Relaxed crystal structures

Fe2GeAs (P21/c), relaxed in r2SCAN:
{"group": "P2_1/c", "cell": {"a": 6.833, "b": 5.523, "c": 6.846, "beta": 121.32}, "sites": [["Fe", "4e", 0.2142, 0.0075, 0.0257], ["Fe", "4e", 0.2745, 0.9953, 0.4659], ["As", "4e", 0.09, 0.8058, 0.667], ["Ge", "4e", 0.4181, 0.191, 0.8366]]}
